Relaxed structures from a DFT study of NH3 adsorbed on amorphous HfO2 with 6.7 F per nm²

They can include metastable forms and reference structures, such as a clean host or a free molecule. Learned potentials proposed many of the starting structures, and made any amorphous part.

A slab (F8H9Hf28NO55), relaxed in r2SCAN+rVV10 with the first 49 atoms held:
101
Lattice="11.0452 0 0 -0.3012 10.8186 0 0 0 30" pbc="T T F"
H 3.936 6.808 5
O 4.146 7.473 5.655
H 0.503 1.544 6.021
H 2.618 3.776 6.006
O 1.034 0.885 6.479
O 1.971 3.436 6.627
H 6.892 8.544 6.691
O 1.544 9.102 6.869
O 9.528 8.735 7.066
Hf 3.057 7.979 7.209
H 4.377 10.627 7.22
O 2.018 6.307 7.3
O 4.565 9.685 7.311
O 6.901 8.257 7.61
Hf -0.088 9.996 7.559
O 10.165 4.413 7.75
Hf 2.333 1.742 7.914
O 4.261 1.958 7.916
Hf 1.026 4.792 7.981
H 6.879 6.044 7.958
O 9.872 0.572 8.287
O 6.962 5.309 8.578
O 7.571 2.533 8.751
Hf 8.725 8.243 8.782
O 1.72 0.124 8.932
Hf 5.617 9.168 9.042
O 1.548 3.061 9.13
Hf 8.717 4.309 9.109
O 3.958 7.954 9.117
Hf 5.618 2.347 9.356
O 9.403 6.454 9.389
O 10.53 9.066 9.431
O 5.564 0.263 9.567
Hf 8.797 1.012 9.78
O 7.66 9.826 9.836
O 0.983 5.385 9.872
O 5.046 4.194 9.951
O 6.887 7.56 9.973
O 9.74 2.813 10.215
Hf 6.206 5.764 10.69
O 1.466 8.172 10.661
Hf 0.733 10.249 10.7
Hf -0.152 6.857 10.828
Hf 0.517 3.438 10.92
O 7.726 4.499 10.956
O 4.279 2.079 11.061
O 6.846 1.814 11.203
Hf 3.387 7.977 11.179
O 5.192 9.052 11.168
O 9.957 0.185 11.262
O 0.987 1.502 11.348
O 4.186 6.149 11.362
O 10.29 5.048 11.609
O 2.788 10.201 11.583
Hf 5.146 0.306 11.658
Hf 7.386 8.713 11.735
Hf 4.024 3.966 11.799
O 9.412 8.122 11.803
O 2.038 4.13 12.176
O 6.862 6.841 12.39
O 6.681 10.443 12.523
Hf 7.375 3.162 12.627
O 5.767 4.373 12.655
O 0.431 9.902 12.722
O 0.398 6.864 12.929
Hf 10.751 1.077 12.988
O -0.044 3.159 13.238
O 2.965 8.103 13.233
O 8.816 1.791 13.323
O 3.765 2.786 13.529
O 4.45 0.137 13.585
Hf 10.284 5.133 13.59
O 8.295 4.742 13.761
Hf 10.139 8.615 13.752
Hf 2.227 10.118 13.76
O 7.901 8.681 13.896
O 1.541 1.206 14.025
O 6.44 1.835 14.132
Hf 1.9 3.336 14.117
Hf 7.868 0.186 14.187
Hf 7.504 6.624 14.244
O 9.578 10.521 14.339
O 3.294 5.24 14.365
Hf 1.888 6.871 14.399
O 9.492 6.827 14.618
F 5.479 7.19 14.718
O 0.83 5.04 14.845
Hf 4.592 1.666 14.923
O 0.948 8.628 14.866
F 3.284 -0.001 15.636
F 5.231 3.677 15.621
Hf 4.625 5.597 15.747
F 2.839 2.728 15.876
F 6.78 5.685 15.954
F 6.808 10.696 15.971
F 3.157 7.115 16.064
N 5.078 1.413 17.183
H 5.943 0.887 17.296
H 4.329 0.885 17.618
F 4.258 5.275 17.591
H 5.161 2.304 17.663

A slab (F8H9Hf28NO55), relaxed in r2SCAN+rVV10 with the first 49 atoms held:
101
Lattice="11.0452 0 0 -0.3012 10.8186 0 0 0 30" pbc="T T F"
H 3.936 6.808 5
O 4.146 7.473 5.655
H 0.503 1.544 6.021
H 2.618 3.776 6.006
O 1.034 0.885 6.479
O 1.971 3.436 6.627
H 6.892 8.544 6.691
O 1.544 9.102 6.869
O 9.528 8.735 7.066
Hf 3.057 7.979 7.209
H 4.377 10.627 7.22
O 2.018 6.307 7.3
O 4.565 9.685 7.311
O 6.901 8.257 7.61
Hf -0.088 9.996 7.559
O 10.165 4.413 7.75
Hf 2.333 1.742 7.914
O 4.261 1.958 7.916
Hf 1.026 4.792 7.981
H 6.879 6.044 7.958
O 9.872 0.572 8.287
O 6.962 5.309 8.578
O 7.571 2.533 8.751
Hf 8.725 8.243 8.782
O 1.72 0.124 8.932
Hf 5.617 9.168 9.042
O 1.548 3.061 9.13
Hf 8.717 4.309 9.109
O 3.958 7.954 9.117
Hf 5.618 2.347 9.356
O 9.403 6.454 9.389
O 10.53 9.066 9.431
O 5.564 0.263 9.567
Hf 8.797 1.012 9.78
O 7.66 9.826 9.836
O 0.983 5.385 9.872
O 5.046 4.194 9.951
O 6.887 7.56 9.973
O 9.74 2.813 10.215
Hf 6.206 5.764 10.69
O 1.466 8.172 10.661
Hf 0.733 10.249 10.7
Hf -0.152 6.857 10.828
Hf 0.517 3.438 10.92
O 7.726 4.499 10.956
O 4.279 2.079 11.061
O 6.846 1.814 11.203
Hf 3.387 7.977 11.179
O 5.192 9.052 11.168
O 9.957 0.185 11.262
O 0.987 1.502 11.348
O 4.186 6.149 11.362
O 10.29 5.048 11.609
O 2.788 10.201 11.584
Hf 5.146 0.306 11.658
Hf 7.386 8.713 11.735
Hf 4.023 3.966 11.798
O 9.412 8.122 11.803
O 2.037 4.13 12.176
O 6.862 6.841 12.39
O 6.681 10.443 12.523
Hf 7.374 3.162 12.628
O 5.767 4.373 12.655
O 0.431 9.902 12.721
O 0.397 6.864 12.929
Hf 10.751 1.077 12.988
O -0.044 3.159 13.239
O 2.964 8.103 13.233
O 8.816 1.791 13.323
O 3.765 2.787 13.528
O 4.45 0.138 13.585
Hf 10.284 5.133 13.59
O 8.294 4.743 13.761
Hf 10.139 8.615 13.752
Hf 2.227 10.119 13.76
O 7.901 8.681 13.896
O 1.541 1.206 14.025
O 6.439 1.834 14.134
Hf 1.9 3.336 14.117
Hf 7.868 0.186 14.187
Hf 7.504 6.624 14.244
O 9.579 10.521 14.339
O 3.293 5.241 14.366
Hf 1.887 6.872 14.399
O 9.492 6.827 14.618
F 5.478 7.191 14.719
O 0.829 5.041 14.845
Hf 4.59 1.667 14.923
O 0.947 8.629 14.866
F 3.285 0 15.636
F 5.228 3.677 15.622
Hf 4.624 5.599 15.747
F 2.838 2.726 15.876
F 6.779 5.685 15.954
F 6.819 10.691 15.974
F 3.157 7.117 16.063
N 5.09 1.407 17.179
H 5.947 0.867 17.282
H 4.336 0.892 17.623
F 4.257 5.28 17.592
H 5.194 2.295 17.66

A slab (F8H9Hf28NO55), relaxed in r2SCAN+rVV10 with the first 49 atoms held:
101
Lattice="11.0452 0 0 -0.3012 10.8186 0 0 0 30" pbc="T T F"
H 3.936 6.808 5
O 4.146 7.473 5.655
H 0.503 1.544 6.021
H 2.618 3.776 6.006
O 1.034 0.885 6.479
O 1.971 3.436 6.627
H 6.892 8.544 6.691
O 1.544 9.102 6.869
O 9.528 8.735 7.066
Hf 3.057 7.979 7.209
H 4.377 10.627 7.22
O 2.018 6.307 7.3
O 4.565 9.685 7.311
O 6.901 8.257 7.61
Hf -0.088 9.996 7.559
O 10.165 4.413 7.75
Hf 2.333 1.742 7.914
O 4.261 1.958 7.916
Hf 1.026 4.792 7.981
H 6.879 6.044 7.958
O 9.872 0.572 8.287
O 6.962 5.309 8.578
O 7.571 2.533 8.751
Hf 8.725 8.243 8.782
O 1.72 0.124 8.932
Hf 5.617 9.168 9.042
O 1.548 3.061 9.13
Hf 8.717 4.309 9.109
O 3.958 7.954 9.117
Hf 5.618 2.347 9.356
O 9.403 6.454 9.389
O 10.53 9.066 9.431
O 5.564 0.263 9.567
Hf 8.797 1.012 9.78
O 7.66 9.826 9.836
O 0.983 5.385 9.872
O 5.046 4.194 9.951
O 6.887 7.56 9.973
O 9.74 2.813 10.215
Hf 6.206 5.764 10.69
O 1.466 8.172 10.661
Hf 0.733 10.249 10.7
Hf -0.152 6.857 10.828
Hf 0.517 3.438 10.92
O 7.726 4.499 10.956
O 4.279 2.079 11.061
O 6.846 1.814 11.203
Hf 3.387 7.977 11.179
O 5.192 9.052 11.168
O 9.957 0.185 11.262
O 0.988 1.502 11.348
O 4.186 6.149 11.362
O 10.29 5.048 11.609
O 2.788 10.201 11.584
Hf 5.146 0.306 11.658
Hf 7.386 8.713 11.735
Hf 4.023 3.966 11.799
O 9.412 8.122 11.803
O 2.038 4.13 12.176
O 6.862 6.841 12.39
O 6.681 10.443 12.523
Hf 7.375 3.162 12.627
O 5.767 4.373 12.655
O 0.431 9.902 12.722
O 0.398 6.864 12.929
Hf 10.751 1.077 12.988
O -0.044 3.159 13.239
O 2.965 8.103 13.234
O 8.816 1.791 13.322
O 3.766 2.787 13.529
O 4.45 0.138 13.585
Hf 10.284 5.133 13.59
O 8.295 4.742 13.761
Hf 10.14 8.615 13.752
Hf 2.227 10.119 13.76
O 7.902 8.681 13.896
O 1.542 1.206 14.025
O 6.44 1.834 14.134
Hf 1.901 3.336 14.117
Hf 7.869 0.186 14.186
Hf 7.505 6.624 14.244
O 9.579 10.521 14.339
O 3.294 5.241 14.366
Hf 1.888 6.872 14.399
O 9.492 6.827 14.618
F 5.479 7.191 14.719
O 0.83 5.041 14.845
Hf 4.591 1.667 14.923
O 0.948 8.629 14.866
F 3.285 0 15.637
F 5.229 3.677 15.622
Hf 4.625 5.598 15.748
F 2.839 2.727 15.877
F 6.78 5.684 15.954
F 6.818 10.691 15.974
F 3.157 7.116 16.064
N 5.091 1.408 17.18
H 5.95 0.871 17.282
H 4.339 0.889 17.622
F 4.26 5.28 17.592
H 5.19 2.296 17.66
